Relaxed point defects in NaO4Sr3Tl (R-3m)

Each is one defect in a periodic cell, named by the atoms that it adds and removes. Nearby atoms may have rearranged, and its site needn't be the most stable one. Unless it was free, the lattice is the bulk crystal's, which may come from another functional.

One Na vacancy (Na15O64Sr48Tl16, charge -1), loosely relaxed in r2SCAN+rVV10:
143
Lattice="7.3006 -6.3225 0 7.3006 6.3225 0 -1.8252 1.0538 27.1013" pbc="T T T"
Na 3.43 -1.982 0.6
Na 1.828 0.808 0.603
Na 7.52 4.344 0.599
Na 7.298 -2.106 0.775
Na 10.947 -2.107 0.776
Na 5.472 1.05 0.767
Na 9.132 1.066 0.768
Na 12.79 1.054 0.767
O 7.313 -4.231 1.624
O 5.451 -1.052 1.627
O 12.797 -1.051 1.626
O 9.123 -1.049 1.645
O 3.638 2.088 1.621
O 7.312 2.131 1.626
O 10.942 2.13 1.626
O 1.825 -1.049 1.864
Sr 9.126 -3.2 3.061
Sr 5.436 -3.139 3.061
Sr -0.004 0.006 3.118
Sr 3.651 0.007 3.117
Sr 7.299 0 3.105
Sr 10.952 -0.001 3.104
Sr 5.508 3.183 3.058
Sr 9.125 3.169 3.118
O 3.661 -2.112 4.634
O 7.295 -2.105 4.584
O 10.955 -2.103 4.586
O 9.123 1.043 4.605
O 1.822 1.077 4.628
O 5.49 1.066 4.603
O 12.755 1.065 4.605
O 7.285 4.208 4.63
Sr 7.292 -4.204 6.059
Sr 5.479 -1.05 6.064
Sr 9.124 -1.057 6.055
Sr 1.821 -1.044 6.065
Sr 3.654 2.119 6.057
Sr 7.296 2.108 6.073
Sr 10.949 2.108 6.073
Sr 5.472 5.271 6.064
O 5.474 -3.153 7.567
O 9.123 -3.15 7.56
O -0.006 0.007 7.563
O 3.652 0.006 7.561
O 7.302 -0.001 7.567
O 10.947 -0.002 7.566
O 5.471 3.169 7.568
O 9.124 3.17 7.567
Sr 3.651 -2.1 9.032
Sr 7.301 -2.103 9.034
Sr 10.949 -2.102 9.034
Sr 1.826 1.064 9.021
Sr 5.475 1.062 9.03
Sr 9.126 1.059 9.03
Sr 12.776 1.062 9.03
Sr 7.3 4.221 9.032
O 7.303 -4.21 10.442
O 1.826 -1.043 10.44
O 5.477 -1.045 10.444
O 9.126 -1.046 10.447
O 3.65 2.113 10.443
O 7.302 2.114 10.444
O 10.952 2.115 10.443
O 5.477 5.277 10.444
Tl 5.481 -3.152 11.948
Tl 9.131 -3.153 11.949
Tl 0.007 0.01 11.948
Tl 3.655 0.01 11.949
Tl 5.481 3.171 11.949
Tl 9.131 3.171 11.948
Tl 7.306 0.009 11.952
Tl 10.957 0.008 11.951
Tl 3.645 -2.121 15.167
Tl 7.295 -2.119 15.167
Tl 1.818 1.042 15.168
Tl 5.469 1.044 15.165
Tl 9.123 1.047 15.167
Tl 12.773 1.042 15.167
Tl 3.645 4.202 15.168
Tl 7.297 4.201 15.17
O 7.3 -4.226 16.662
O 1.825 -1.062 16.659
O 5.474 -1.062 16.659
O 9.125 -1.062 16.658
O 3.651 2.098 16.662
O 7.299 2.101 16.663
O 10.951 2.099 16.663
O 5.475 5.26 16.659
Sr 5.478 -3.168 18.083
Sr 0.002 -0.013 18.088
Sr 3.648 -0.011 18.084
Sr 7.301 -0.006 18.082
Sr 10.952 -0.011 18.084
Sr 1.825 3.154 18.082
Sr 5.475 3.157 18.088
Sr 9.127 3.158 18.087
O 3.655 -2.116 19.541
O 7.304 -2.115 19.535
O 1.827 1.045 19.537
O 12.778 1.045 19.534
O 5.477 1.051 19.532
O 9.128 1.053 19.534
O 3.652 4.207 19.541
O 7.304 4.212 19.544
Sr 5.481 -1.051 21.027
Sr 9.128 -1.051 21.029
Sr 7.3 -4.232 21.057
Sr 1.829 -1.057 21.06
Sr 3.64 2.091 21.055
Sr 7.3 2.119 21.056
Sr 10.967 2.091 21.055
Sr 5.479 5.266 21.06
O 5.489 -3.163 22.479
O 0.006 -0.013 22.5
O 3.666 -0.008 22.5
O 7.304 0.018 22.493
O 10.944 -0.009 22.501
O 1.817 3.156 22.477
O 5.47 3.156 22.497
O 9.135 3.154 22.496
Sr 3.679 -2.128 23.98
Sr 7.306 -2.095 23.972
Sr 5.468 1.07 23.994
Sr 9.139 1.068 23.995
Sr 3.629 4.194 23.982
Sr 1.771 1.015 24.091
Sr 12.838 1.014 24.092
Sr 7.303 4.27 24.095
O 1.917 -1.114 25.396
O 0.004 2.204 25.397
O 5.391 5.21 25.398
O 5.49 -1.035 25.455
O 9.116 -1.034 25.458
O 3.631 2.088 25.478
O 7.305 2.118 25.481
O 10.979 2.089 25.477
Na 5.504 -3.131 26.331
Na 3.66 -0.034 26.333
Na 7.299 0.01 26.319
Na 10.943 -0.031 26.334
Na 1.806 3.192 26.331
Na 5.445 3.161 26.337
Na 9.168 3.16 26.336

One Sr vacancy (Na16O64Sr47Tl16, charge -2), relaxed in r2SCAN+rVV10:
143
Lattice="7.3006 -6.3225 0 7.3006 6.3225 0 -1.8252 1.0538 27.1013" pbc="T T T"
Na 3.783 -2.188 0.773
Na 10.814 -2.191 0.773
Na 7.3 -1.977 0.761
Na 5.458 1.103 0.829
Na 9.149 1.111 0.833
Na 1.624 0.914 1.093
Na 12.984 0.916 1.09
Na 7.297 4.413 1.067
O 7.302 -3.993 1.537
O 2.018 -1.198 1.536
O 12.578 -1.197 1.536
O 5.493 -0.998 1.647
O 9.108 -0.995 1.647
O 3.576 2.058 1.659
O 11.029 2.06 1.66
O 7.299 2.152 1.659
Sr 5.517 -3.208 3.125
Sr 9.082 -3.209 3.124
Sr 3.6 -0.014 3.118
Sr 7.3 0.021 3.136
Sr 11.002 -0.012 3.118
Sr 5.482 3.216 3.132
Sr 9.114 3.217 3.133
O 3.635 -2.089 4.628
O 7.301 -2.099 4.629
O 10.963 -2.088 4.627
O 5.481 1.032 4.627
O 9.114 1.033 4.627
O 1.966 1.156 4.725
O 12.631 1.158 4.726
O 7.299 4.044 4.715
Sr 7.299 -4.261 5.978
Sr 1.765 -1.006 5.966
Sr 5.534 5.317 5.965
Sr 5.46 -1.065 6.064
Sr 9.141 -1.063 6.065
Sr 3.695 2.133 6.082
Sr 7.299 2.078 6.094
Sr 10.901 2.133 6.081
O 5.469 -3.147 7.606
O 9.13 -3.146 7.607
O -0.001 0.015 7.572
O 3.664 0 7.607
O 7.299 -0.023 7.621
O 10.938 0.001 7.607
O 5.489 3.171 7.635
O 9.11 3.171 7.635
Sr 3.639 -2.093 9.018
Sr 7.301 -2.12 9.016
Sr 10.964 -2.093 9.017
Sr 1.828 1.063 8.996
Sr 5.478 1.055 9.043
Sr 9.126 1.055 9.041
Sr 12.776 1.064 8.996
Sr 7.301 4.234 9.009
O 7.304 -4.222 10.468
O 5.477 -1.052 10.49
O 9.128 -1.052 10.489
O 1.826 -1.033 10.476
O 3.649 2.113 10.474
O 7.303 2.119 10.486
O 10.957 2.113 10.474
O 5.479 5.29 10.476
Tl 5.479 -3.16 11.935
Tl 9.134 -3.16 11.935
Tl 0.007 0.017 11.933
Tl 3.647 0.012 11.941
Tl 10.965 0.012 11.941
Tl 5.484 3.177 11.936
Tl 9.13 3.177 11.936
Tl 7.306 -0.001 11.95
Tl 3.648 -2.117 15.12
Tl 7.298 -2.118 15.12
Tl 1.82 1.045 15.118
Tl 5.473 1.048 15.119
Tl 9.125 1.046 15.12
Tl 12.774 1.045 15.119
Tl 3.648 4.207 15.12
Tl 7.298 4.207 15.12
O 7.3 -4.222 16.64
O 1.824 -1.059 16.636
O 5.475 -1.058 16.635
O 9.126 -1.058 16.636
O 3.651 2.102 16.638
O 7.3 2.101 16.638
O 10.95 2.1 16.64
O 5.475 5.264 16.636
Sr 5.476 -3.164 18.037
Sr -0.001 -0.009 18.042
Sr 3.651 -0.008 18.039
Sr 7.301 -0.008 18.039
Sr 10.952 -0.009 18.043
Sr 1.826 3.158 18.037
Sr 5.476 3.16 18.037
Sr 9.126 3.158 18.037
O 3.653 -2.115 19.51
O 7.302 -2.114 19.51
O 1.829 1.052 19.505
O 5.478 1.057 19.506
O 9.125 1.052 19.506
O 12.778 1.051 19.508
O 3.653 4.207 19.513
O 7.302 4.208 19.513
Sr 7.301 -4.226 21.014
Sr 1.83 -1.054 21.008
Sr 9.127 -1.054 21.008
Sr 5.477 -1.046 21.009
Sr 3.651 2.102 21.015
Sr 7.303 2.103 21.016
Sr 10.953 2.097 21.013
Sr 5.478 5.27 21.02
O 5.477 -3.155 22.434
O 0.019 -0.013 22.453
O 3.657 0.003 22.466
O 7.301 0.002 22.465
O 10.939 -0.013 22.454
O 1.826 3.157 22.454
O 5.477 3.162 22.461
O 9.13 3.157 22.455
Sr 3.665 -2.116 23.979
Sr 7.292 -2.118 23.978
Sr 12.777 1.044 23.989
Sr 1.82 1.053 23.973
Sr 5.479 1.083 23.992
Sr 9.133 1.053 23.973
Sr 3.639 4.207 24.004
Sr 7.316 4.208 24.004
O 1.867 -1.08 25.4
O 9.086 -1.084 25.398
O 5.479 -1.016 25.395
O -0.021 2.08 25.369
O 3.644 2.129 25.439
O 7.314 2.13 25.441
O 10.976 2.082 25.372
O 5.474 5.284 25.379
Na 5.481 -3.132 26.344
Na 0.034 -0.036 26.348
Na 3.644 0.037 26.325
Na 7.31 0.038 26.325
Na 10.906 -0.036 26.349
Na 1.727 3.081 26.383
Na 9.23 3.084 26.385
Na 5.478 3.261 26.398

One Tl vacancy (Na16O64Sr48Tl15, charge -1), relaxed in r2SCAN+rVV10:
143
Lattice="7.3006 -6.3225 0 7.3006 6.3225 0 -1.8252 1.0538 27.1013" pbc="T T T"
Na 3.642 -2.107 0.794
Na 7.292 -2.107 0.796
Na 10.942 -2.107 0.794
Na 1.829 1.055 0.795
Na 5.48 1.057 0.796
Na 9.133 1.056 0.797
Na 12.783 1.055 0.794
Na 7.292 4.216 0.796
O 7.301 -4.213 1.642
O 1.818 -1.053 1.638
O 5.468 -1.052 1.639
O 9.119 -1.053 1.639
O 12.769 -1.053 1.637
O 3.65 2.109 1.64
O 7.301 2.11 1.641
O 10.953 2.11 1.64
Sr 5.47 -3.159 3.141
Sr 9.124 -3.159 3.141
Sr -0.004 -0.003 3.146
Sr 3.643 0.001 3.139
Sr 7.297 0.005 3.139
Sr 10.953 0 3.139
Sr 5.468 3.17 3.145
Sr 9.126 3.169 3.146
O 3.648 -2.1 4.599
O 7.298 -2.108 4.59
O 10.948 -2.101 4.599
O 1.82 1.052 4.59
O 5.468 1.061 4.585
O 9.125 1.06 4.584
O 12.772 1.053 4.591
O 7.298 4.223 4.599
Sr 7.297 -4.228 6.123
Sr 1.82 -1.049 6.129
Sr 5.477 -1.039 6.09
Sr 9.119 -1.039 6.091
Sr 3.634 2.102 6.113
Sr 7.298 2.128 6.12
Sr 10.958 2.102 6.113
Sr 5.475 5.273 6.128
O 5.49 -3.166 7.524
O 9.104 -3.166 7.524
O 7.297 0.035 7.536
O -0.003 -0.011 7.592
O 3.655 0.006 7.553
O 10.941 0.007 7.552
O 5.467 3.167 7.555
O 9.127 3.167 7.555
Sr 3.702 -2.129 9.037
Sr 7.299 -2.061 9.022
Sr 10.894 -2.129 9.037
Sr 12.82 1.021 9.149
Sr 5.461 1.081 9.065
Sr 9.136 1.081 9.063
Sr 1.778 1.021 9.15
Sr 7.299 4.258 9.163
O 7.299 -4.053 10.404
O 1.969 -1.139 10.409
O 5.493 -1.023 10.442
O 9.104 -1.023 10.442
O 5.327 5.184 10.407
O 3.617 2.095 10.452
O 7.299 2.119 10.455
O 10.982 2.094 10.45
Tl 5.552 -3.193 11.932
Tl 9.048 -3.194 11.934
Tl 3.6 -0.04 11.933
Tl 7.302 0.031 11.937
Tl 11.002 -0.038 11.932
Tl 5.446 3.243 11.943
Tl 9.157 3.241 11.942
Tl 3.656 -2.112 15.121
Tl 7.297 -2.112 15.129
Tl 1.808 1.042 15.115
Tl 12.787 1.043 15.115
Tl 5.465 1.052 15.108
Tl 9.128 1.051 15.109
Tl 3.639 4.213 15.121
Tl 7.297 4.221 15.116
O 3.631 2.094 16.645
O 7.299 2.124 16.643
O 10.97 2.093 16.646
O 7.299 -4.217 16.669
O 1.828 -1.059 16.664
O 5.476 -1.054 16.661
O 9.123 -1.055 16.661
O 5.473 5.264 16.664
Sr 5.479 -3.162 18.038
Sr 0.001 -0.007 18.042
Sr 3.649 -0.007 18.039
Sr 7.301 0.002 18.033
Sr 10.953 -0.007 18.039
Sr 1.822 3.159 18.038
Sr 5.47 3.159 18.031
Sr 9.132 3.158 18.03
O 3.652 -2.114 19.543
O 7.304 -2.109 19.544
O 1.828 1.053 19.544
O 5.477 1.055 19.537
O 9.128 1.056 19.537
O 12.778 1.053 19.542
O 3.653 4.209 19.543
O 7.304 4.206 19.541
Sr 7.301 -4.222 21.011
Sr 1.828 -1.053 21.005
Sr 5.479 -1.051 21.004
Sr 9.129 -1.051 21.004
Sr 3.653 2.102 21.01
Sr 7.301 2.102 21.008
Sr 10.954 2.102 21.01
Sr 5.479 5.27 21.005
O 5.477 -3.16 22.495
O 0.003 -0.005 22.5
O 3.654 -0.004 22.499
O 7.304 -0.004 22.498
O 10.954 -0.005 22.499
O 1.827 3.162 22.493
O 5.477 3.163 22.495
O 9.128 3.161 22.494
Sr 3.652 -2.11 23.975
Sr 7.303 -2.11 23.975
Sr 1.827 1.055 23.974
Sr 5.478 1.055 23.974
Sr 9.127 1.055 23.974
Sr 12.778 1.055 23.974
Sr 3.651 4.212 23.976
Sr 7.303 4.211 23.976
O 1.822 -1.053 25.443
O 5.472 -1.053 25.443
O 9.122 -1.053 25.443
O 0.004 2.107 25.444
O 3.655 2.107 25.444
O 7.305 2.107 25.445
O 10.956 2.107 25.444
O 5.472 5.269 25.443
Na 5.481 -3.16 26.323
Na -0.009 0 26.323
Na 3.642 0.001 26.324
Na 7.292 0 26.324
Na 10.942 0 26.323
Na 1.831 3.162 26.322
Na 5.482 3.162 26.323
Na 9.132 3.162 26.322

One interstitial O atom (Na16O65Sr48Tl16, charge -2), relaxed in r2SCAN+rVV10:
145
Lattice="7.3006 -6.3225 0 7.3006 6.3225 0 -1.8252 1.0538 27.1013" pbc="T T T"
Na 3.644 -2.107 0.781
Na 7.294 -2.107 0.781
Na 10.945 -2.108 0.78
Na 1.834 1.056 0.781
Na 5.485 1.056 0.781
Na 9.135 1.056 0.781
Na 12.784 1.056 0.781
Na 7.294 4.216 0.781
O 7.304 -4.213 1.631
O 1.82 -1.052 1.63
O 5.47 -1.052 1.63
O 9.121 -1.052 1.629
O 12.771 -1.052 1.63
O 3.654 2.11 1.631
O 7.304 2.11 1.632
O 10.954 2.11 1.632
Sr 5.475 -3.156 3.121
Sr 9.124 -3.157 3.121
Sr -0.002 0.005 3.118
Sr 3.65 0.005 3.118
Sr 7.301 0.001 3.117
Sr 10.948 0.001 3.117
Sr 5.472 3.166 3.12
Sr 9.124 3.167 3.119
O 3.651 -2.101 4.56
O 7.3 -2.1 4.563
O 10.948 -2.101 4.562
O 1.823 1.064 4.557
O 5.473 1.056 4.557
O 9.123 1.053 4.556
O 12.773 1.057 4.556
O 7.296 4.222 4.559
Sr 7.291 -4.206 6.09
Sr 9.125 -1.055 6.093
Sr 1.823 -1.033 6.066
Sr 5.478 -1.047 6.08
Sr 3.653 2.117 6.09
Sr 7.3 2.108 6.071
Sr 10.946 2.107 6.072
Sr 5.468 5.276 6.079
O 5.466 -3.158 7.49
O 9.122 -3.158 7.527
O 0 0.026 7.492
O 3.643 0.026 7.491
O 7.311 -0.004 7.508
O 10.936 -0.004 7.51
O 5.479 3.165 7.49
O 9.123 3.16 7.465
Sr 3.626 -2.074 8.987
Sr 5.525 1.038 9.049
Sr 7.321 4.248 8.989
Sr 7.293 -2.11 9.076
Sr 10.955 -2.112 9.075
Sr 9.124 1.049 9.069
Sr 12.723 1.038 9.05
Sr 1.823 1.093 9.083
O 5.416 -1.109 10.346
O 7.343 2.206 10.349
O 10.903 2.206 10.348
O 5.531 5.213 10.347
O 7.192 -4.238 10.359
O 9.126 -1.056 10.438
O 1.824 -1.024 10.388
O 3.753 2.083 10.358
Tl 5.416 -3.164 11.882
Tl -0.034 0.032 11.92
Tl 3.689 0.031 11.918
Tl 5.533 3.157 11.883
Tl 9.126 3.21 11.889
Tl 9.127 -3.131 12.105
Tl 7.328 -0.01 12.085
Tl 10.932 -0.01 12.084
O 9.131 -1.048 13.55
Tl 7.328 -2.09 15.018
Tl 9.128 1.03 14.994
Tl 3.627 4.23 15.016
Tl 3.69 -2.136 15.179
Tl 1.827 1.006 15.21
Tl 5.42 1.06 15.218
Tl 12.839 1.059 15.219
Tl 7.265 4.187 15.181
O 1.828 -1.083 16.712
O 9.127 -1.051 16.664
O 7.2 2.134 16.742
O 11.06 2.132 16.74
O 7.35 -4.312 16.751
O 5.422 -0.999 16.752
O 3.609 2.009 16.751
O 5.536 5.324 16.753
Sr 5.53 -3.147 18.048
Sr 7.296 0.006 18.024
Sr 10.961 0.005 18.022
Sr 9.13 3.122 18.017
Sr 1.829 3.164 18.031
Sr 5.427 3.175 18.048
Sr 0.024 -0.031 18.111
Sr 3.632 -0.032 18.109
O 3.653 -2.133 19.608
O 7.317 -2.104 19.59
O 9.131 1.049 19.569
O 1.829 1.054 19.632
O 5.472 1.053 19.611
O 12.786 1.053 19.611
O 3.643 4.22 19.591
O 7.308 4.189 19.608
Sr 7.31 -4.216 21.027
Sr 1.829 -1.073 21.032
Sr 5.485 -1.058 21.021
Sr 9.129 -1.051 21.006
Sr 3.647 2.107 21.028
Sr 7.303 2.097 21.008
Sr 10.955 2.098 21.009
Sr 5.475 5.265 21.021
O 5.479 -3.164 22.539
O 0.002 -0.007 22.541
O 3.656 -0.007 22.541
O 7.306 -0.007 22.539
O 10.953 -0.008 22.538
O 1.827 3.166 22.544
O 5.478 3.158 22.538
O 9.128 3.154 22.543
Sr 3.656 -2.113 23.982
Sr 7.302 -2.109 23.983
Sr 12.776 1.05 23.98
Sr 1.827 1.051 23.982
Sr 5.479 1.05 23.98
Sr 9.129 1.052 23.979
Sr 3.654 4.214 23.983
Sr 7.3 4.211 23.982
O 1.822 -1.055 25.469
O 5.473 -1.054 25.47
O 9.123 -1.055 25.469
O 0.006 2.106 25.469
O 3.656 2.106 25.469
O 7.306 2.107 25.47
O 10.957 2.106 25.47
O 5.473 5.268 25.471
Na 5.483 -3.161 26.32
Na -0.008 -0.001 26.319
Na 3.642 -0.001 26.319
Na 7.293 0 26.319
Na 10.943 0 26.32
Na 1.832 3.161 26.32
Na 5.482 3.161 26.32
Na 9.133 3.161 26.319

One interstitial O atom (Na16O65Sr48Tl16, charge -1, atomic moments summing to 0.9 μB), relaxed in r2SCAN+rVV10:
145
Lattice="7.3006 -6.3225 0 7.3006 6.3225 0 -1.8252 1.0538 27.1013" pbc="T T T"
Na 3.645 -2.104 0.781
Na 7.296 -2.104 0.781
Na 10.946 -2.105 0.779
Na 1.834 1.058 0.781
Na 5.485 1.059 0.782
Na 9.135 1.058 0.781
Na 12.785 1.059 0.782
Na 7.296 4.218 0.782
O 7.305 -4.208 1.64
O 1.822 -1.048 1.64
O 5.472 -1.047 1.64
O 9.123 -1.048 1.639
O 12.771 -1.048 1.639
O 3.654 2.115 1.64
O 7.305 2.115 1.641
O 10.954 2.115 1.641
Sr 5.475 -3.15 3.121
Sr 9.124 -3.149 3.125
Sr -0.002 0.012 3.119
Sr 3.651 0.013 3.12
Sr 7.302 0.012 3.12
Sr 10.95 0.012 3.121
Sr 5.475 3.173 3.122
Sr 9.124 3.174 3.123
O 3.654 -2.09 4.583
O 7.296 -2.086 4.584
O 10.952 -2.086 4.583
O 1.821 1.071 4.578
O 5.474 1.068 4.579
O 9.124 1.067 4.582
O 12.776 1.07 4.58
O 7.296 4.234 4.585
Sr 7.299 -4.189 6.09
Sr 1.826 -1.024 6.072
Sr 5.472 -1.026 6.087
Sr 9.125 -1.035 6.089
Sr 3.649 2.132 6.086
Sr 7.298 2.124 6.086
Sr 10.949 2.124 6.086
Sr 5.471 5.296 6.086
O 5.475 -3.138 7.525
O 9.125 -3.132 7.548
O 0.005 0.046 7.53
O 3.639 0.049 7.532
O 7.302 0.021 7.543
O 10.944 0.021 7.546
O 5.469 3.185 7.525
O 9.122 3.179 7.501
Sr 3.629 -2.066 9.008
Sr 7.318 4.257 9.011
Sr 7.287 -2.074 9.059
Sr 10.962 -2.073 9.061
Sr 1.821 1.112 9.07
Sr 5.494 1.081 9.058
Sr 9.123 1.079 9.07
Sr 12.755 1.079 9.059
O 7.259 -4.177 10.43
O 5.416 -1.064 10.379
O 1.823 -1.007 10.424
O 9.123 -1.038 10.436
O 3.686 2.143 10.43
O 7.324 2.208 10.384
O 10.92 2.207 10.383
O 5.531 5.257 10.381
Tl 5.431 -3.108 11.908
Tl -0.001 0.042 11.942
Tl 3.654 0.043 11.943
Tl 5.518 3.212 11.909
Tl 9.126 3.2 11.908
Tl 9.126 -2.979 11.977
Tl 7.256 0.063 12.054
Tl 10.995 0.066 12.056
O 9.127 -1.029 13.564
Tl 7.259 -2.169 15.041
Tl 3.694 4.157 15.045
Tl 9.128 0.874 15.136
Tl 3.654 -2.148 15.155
Tl 1.827 1.016 15.19
Tl 5.431 1.004 15.189
Tl 12.825 1.002 15.188
Tl 7.297 4.174 15.154
O 7.333 -4.314 16.716
O 1.828 -1.102 16.673
O 9.128 -1.065 16.67
O 5.424 -1.041 16.717
O 3.628 2.009 16.717
O 7.272 2.068 16.667
O 10.989 2.067 16.668
O 5.535 5.279 16.719
Sr 5.498 -3.187 18.035
Sr 7.29 -0.035 18.045
Sr 10.969 -0.037 18.043
Sr 1.829 3.138 18.03
Sr 5.461 3.135 18.036
Sr 9.13 3.109 18.033
Sr 0.024 -0.043 18.09
Sr 3.633 -0.044 18.087
O 9.132 1.024 19.548
O 3.653 -2.154 19.569
O 7.304 -2.132 19.553
O 1.831 1.036 19.595
O 5.478 1.034 19.576
O 12.778 1.034 19.576
O 3.656 4.192 19.555
O 7.307 4.168 19.569
Sr 7.309 -4.231 21.015
Sr 1.827 -1.084 21.021
Sr 5.485 -1.078 21.017
Sr 9.127 -1.072 21.005
Sr 3.648 2.093 21.019
Sr 7.31 2.078 21.009
Sr 10.949 2.081 21.012
Sr 5.476 5.245 21.017
O 5.477 -3.18 22.516
O 0.003 -0.018 22.515
O 3.655 -0.02 22.513
O 7.307 -0.019 22.519
O 10.951 -0.021 22.515
O 5.483 3.143 22.515
O 9.127 3.149 22.524
O 1.826 3.155 22.522
Sr 3.657 -2.12 23.98
Sr 7.299 -2.118 23.979
Sr 1.828 1.044 23.976
Sr 5.476 1.042 23.977
Sr 9.129 1.046 23.977
Sr 12.777 1.041 23.977
Sr 3.658 4.203 23.978
Sr 7.299 4.204 23.982
O 1.823 -1.059 25.458
O 5.473 -1.058 25.461
O 9.124 -1.06 25.457
O 0.006 2.101 25.458
O 3.655 2.102 25.459
O 7.305 2.101 25.459
O 10.957 2.102 25.46
O 5.473 5.264 25.462
Na 5.482 -3.164 26.319
Na -0.007 -0.003 26.319
Na 3.642 -0.003 26.319
Na 7.294 -0.004 26.319
Na 10.943 -0.003 26.319
Na 1.831 3.16 26.319
Na 5.481 3.159 26.319
Na 9.132 3.159 26.318

One interstitial Na atom (Na17O64Sr48Tl16, charge +1), relaxed in r2SCAN+rVV10:
145
Lattice="7.3006 -6.3225 0 7.3006 6.3225 0 -1.8252 1.0538 27.1013" pbc="T T T"
Na 3.645 -2.107 0.776
Na 7.294 -2.107 0.776
Na 10.946 -2.106 0.776
Na 1.833 1.054 0.775
Na 5.484 1.054 0.775
Na 9.134 1.054 0.773
Na 12.784 1.054 0.774
Na 7.295 4.216 0.776
O 7.303 -4.213 1.641
O 1.821 -1.052 1.643
O 5.471 -1.052 1.644
O 9.121 -1.052 1.642
O 12.772 -1.052 1.644
O 3.654 2.109 1.641
O 7.304 2.109 1.64
O 10.954 2.109 1.64
Sr 5.473 -3.162 3.101
Sr 9.125 -3.159 3.098
Sr 0 0.005 3.099
Sr 3.649 0.005 3.1
Sr 7.301 0.007 3.101
Sr 10.949 0.006 3.101
Sr 5.476 3.161 3.101
Sr 9.125 3.16 3.1
O 3.65 -2.104 4.587
O 7.302 -2.1 4.586
O 10.949 -2.101 4.587
O 1.823 1.057 4.591
O 5.474 1.057 4.596
O 9.124 1.059 4.598
O 12.774 1.056 4.596
O 7.299 4.219 4.587
Sr 7.302 -4.201 6.035
Sr 1.825 -1.06 6.038
Sr 5.476 -1.056 6.045
Sr 9.126 -1.05 6.048
Sr 3.646 2.12 6.035
Sr 7.299 2.117 6.046
Sr 10.949 2.117 6.046
Sr 5.473 5.266 6.046
O 5.484 -3.149 7.548
O 0.002 -0.002 7.528
O 3.646 -0.003 7.528
O 5.463 3.173 7.548
O 9.124 -3.152 7.554
O 7.302 0.009 7.554
O 10.948 0.009 7.554
O 9.124 3.161 7.56
Sr 3.656 -2.105 9.001
Sr 7.309 -2.091 9.003
Sr 10.942 -2.089 9.003
Sr 1.826 1.03 8.958
Sr 5.444 1.073 8.964
Sr 9.127 1.055 9.01
Sr 12.806 1.073 8.965
Sr 7.295 4.219 9.001
O 7.336 -4.226 10.405
O 1.827 -1.057 10.434
O 5.47 -1.017 10.412
O 3.618 2.098 10.405
O 7.263 2.107 10.41
O 10.989 2.104 10.412
O 5.481 5.305 10.413
O 9.125 -1.043 10.498
Tl 9.129 -3.332 11.807
Tl 7.148 0.108 11.811
Tl 11.106 0.105 11.814
Tl 5.513 -3.132 11.93
Tl 0.029 -0.018 11.924
Tl 3.628 -0.019 11.925
Tl 5.446 3.193 11.933
Tl 9.13 3.161 11.935
Na 9.119 -1.054 13.54
Tl 3.623 -2.091 15.177
Tl 5.505 1.026 15.168
Tl 12.742 1.027 15.169
Tl 1.822 1.056 15.166
Tl 7.324 4.234 15.176
Tl 7.152 -2.208 15.289
Tl 9.124 1.217 15.295
Tl 3.798 4.114 15.29
O 9.127 -1.062 16.611
O 7.265 -4.21 16.688
O 5.471 -1.088 16.686
O 1.825 -1.05 16.665
O 3.687 2.111 16.688
O 7.334 2.117 16.693
O 10.919 2.117 16.694
O 5.482 5.235 16.687
Sr 5.448 -3.178 18.134
Sr -0.002 -0.001 18.096
Sr 3.657 -0.002 18.096
Sr 7.311 -0.016 18.098
Sr 10.943 -0.016 18.098
Sr 5.506 3.143 18.133
Sr 1.827 3.161 18.091
Sr 9.128 3.185 18.14
O 7.306 -2.115 19.546
O 9.128 1.047 19.547
O 1.829 1.054 19.539
O 3.653 4.207 19.546
O 3.651 -2.102 19.569
O 5.488 1.042 19.551
O 12.77 1.042 19.551
O 7.307 4.22 19.568
Sr 7.304 -4.222 21.052
Sr 5.48 -1.052 21.054
Sr 9.129 -1.057 21.051
Sr 1.828 -1.047 21.06
Sr 3.652 2.1 21.052
Sr 7.305 2.098 21.063
Sr 10.95 2.098 21.062
Sr 5.478 5.271 21.054
O 5.478 -3.165 22.505
O 0.003 -0.002 22.511
O 3.655 -0.002 22.511
O 7.306 -0.005 22.512
O 10.953 -0.004 22.512
O 1.827 3.157 22.502
O 5.477 3.158 22.505
O 9.129 3.159 22.508
Sr 3.653 -2.11 24
Sr 7.304 -2.112 23.999
Sr 1.827 1.056 24
Sr 5.476 1.054 23.999
Sr 9.128 1.052 24.002
Sr 12.781 1.054 24
Sr 3.652 4.211 23.999
Sr 7.303 4.212 24
O 1.823 -1.054 25.458
O 5.473 -1.055 25.458
O 9.124 -1.054 25.46
O 0.006 2.107 25.46
O 3.656 2.106 25.46
O 7.306 2.106 25.459
O 10.957 2.106 25.459
O 5.474 5.268 25.458
Na 5.483 -3.161 26.325
Na -0.007 -0.001 26.326
Na 3.643 -0.001 26.326
Na 7.293 -0.001 26.326
Na 10.945 -0.001 26.326
Na 1.832 3.162 26.326
Na 5.482 3.162 26.325
Na 9.133 3.162 26.324
